Relaxed structures from a DFT study of the aqueous cleavage of the Si-N bond of SiCl(OH)2-NHSiH3 (a cluster model of nitride with leftover Cl) by water; 3 further explicit waters

They can include metastable forms and fragments. Learned potentials proposed many of the starting structures.

The reactants' complex (1 Cl, 14 H, 1 N, 6 O and 2 Si atoms, singlet), relaxed in B3LYP-D4 in a continuum of water:
24
pbc="F F F"
O 0.99 -0.455 1.072
Si 0.61 1.067 0.666
O -0.372 1.217 -0.627
Cl -0.447 1.917 2.273
N 2.079 1.864 0.388
Si 3.693 1.358 0.798
O -2.946 0.687 -0.339
O -0.301 -0.926 -2.473
O -0.963 -2.189 1.504
O -2.278 -1.916 -0.884
H 0.261 -1.112 1.275
H -1.363 1.096 -0.514
H 2.011 2.791 -0.036
H 3.786 0.964 2.226
H 4.591 2.508 0.54
H 4.138 0.201 -0.019
H -2.891 -0.274 -0.563
H -3.511 1.079 -1.022
H -0.193 -0.13 -1.908
H 0.548 -1.39 -2.417
H -1.56 -1.893 2.209
H -1.502 -2.155 0.675
H -2.813 -2.616 -1.289
H -1.565 -1.693 -1.536

The products' complex (1 Cl, 14 H, 1 N, 6 O and 2 Si atoms, singlet), relaxed in B3LYP-D4 in a continuum of water:
24
pbc="F F F"
O 0.094 0.583 1.957
Si 0.516 1.09 0.484
O 1.582 2.29 0.657
Cl -1.195 1.809 -0.493
N -1.393 -1.67 1.993
Si -3.112 -1.349 2.018
O 1.134 -0.078 -0.477
O 2.623 0.731 -2.687
O 2.765 3.209 -1.534
O -0.374 -2.251 -0.866
H -0.481 -0.255 2.022
H 2.013 2.688 -0.154
H -1.054 -2.092 1.121
H -3.423 -0.523 0.829
H -3.955 -2.573 1.984
H -3.419 -0.6 3.26
H 2.743 2.379 -2.075
H 0.589 -0.892 -0.662
H 2.072 0.361 -1.961
H 2.065 0.68 -3.478
H -1.043 -2.229 2.775
H 2.217 3.845 -2.019
H 0.109 -3.037 -1.168
H -1.073 -2.118 -1.527

An intermediate (1 Cl, 14 H, 1 N, 6 O and 2 Si atoms, singlet), relaxed in B3LYP-D4 in a continuum of water:
24
pbc="F F F"
O -0.352 -1.21 0.967
Si -1.041 0.295 1.052
O -2.035 0.799 -0.178
Cl -2.955 -0.691 2.14
N 0.462 1.087 0.21
Si 2.01 1.199 1.154
O -0.802 1.248 2.378
O 1.121 -0.157 -2.298
O 1.521 -2.407 -0.706
O -1.603 -0.039 -2.838
H -0.877 -1.921 1.364
H 2.389 -2.378 -0.275
H 0.662 0.615 -0.706
H 2.104 0.02 2.031
H 3.104 1.211 0.161
H 1.97 2.461 1.916
H 0.901 -2.013 -0.053
H -1.424 1.117 3.109
H 0.185 2.039 -0.063
H 1.314 -1.02 -1.866
H -2.976 0.607 -0.04
H 0.185 -0.217 -2.597
H -2.053 -0.892 -2.941
H -1.81 0.245 -1.921

An intermediate (1 Cl, 14 H, 1 N, 6 O and 2 Si atoms, singlet), relaxed in B3LYP-D4 in a continuum of water:
24
pbc="F F F"
O 2.381 0.268 0
Si 1.059 -0.293 -0.828
O 0.06 0.849 -1.526
Cl 2.346 -0.315 -2.862
N 0.736 -1.966 -1.003
Si 0.2 -3.121 0.175
O -1.469 2.558 0.008
O 0.267 1.992 2.062
O -2.459 0.022 0.516
O 0.108 -0.214 0.728
H 3.172 0.391 -0.544
H 0.292 1.081 -2.438
H 1.057 -2.375 -1.878
H 1.042 -3.125 1.399
H 0.289 -4.456 -0.468
H -1.204 -2.897 0.603
H -2.926 -0.123 1.354
H -1.788 3.367 -0.419
H -0.328 2.446 1.419
H 1.116 2.457 2.003
H -2.416 0.998 0.402
H -0.909 -0.229 0.647
H 0.294 0.601 1.311
H -0.921 2.086 -0.662

An intermediate (1 Cl, 14 H, 1 N, 6 O and 2 Si atoms, singlet), relaxed in B3LYP-D4 in a continuum of water:
24
pbc="F F F"
O 0.947 2.075 -2.025
Si 0.334 1.178 -0.766
O -1.019 1.788 0.018
Cl 1.54 2.793 0.696
N 1.303 -0.052 0.035
Si 1.934 -1.431 -0.858
O -1.344 1.176 2.665
O -0.457 -1.07 1.818
O -2.014 -1.694 -0.117
O -0.496 -0.034 -1.689
H 0.776 1.69 -2.898
H -1.837 1.372 -0.301
H 2.004 0.359 0.655
H 2.334 -1.081 -2.242
H 0.948 -2.534 -0.903
H 3.134 -1.894 -0.116
H -0.742 1.619 3.284
H -1.19 1.605 1.787
H -0.84 -0.227 2.271
H 0.286 -0.71 1.202
H -1.935 -2.618 -0.4
H -1.16 -1.405 1.143
H -0.991 0.259 -2.467
H -1.513 -1.164 -0.792
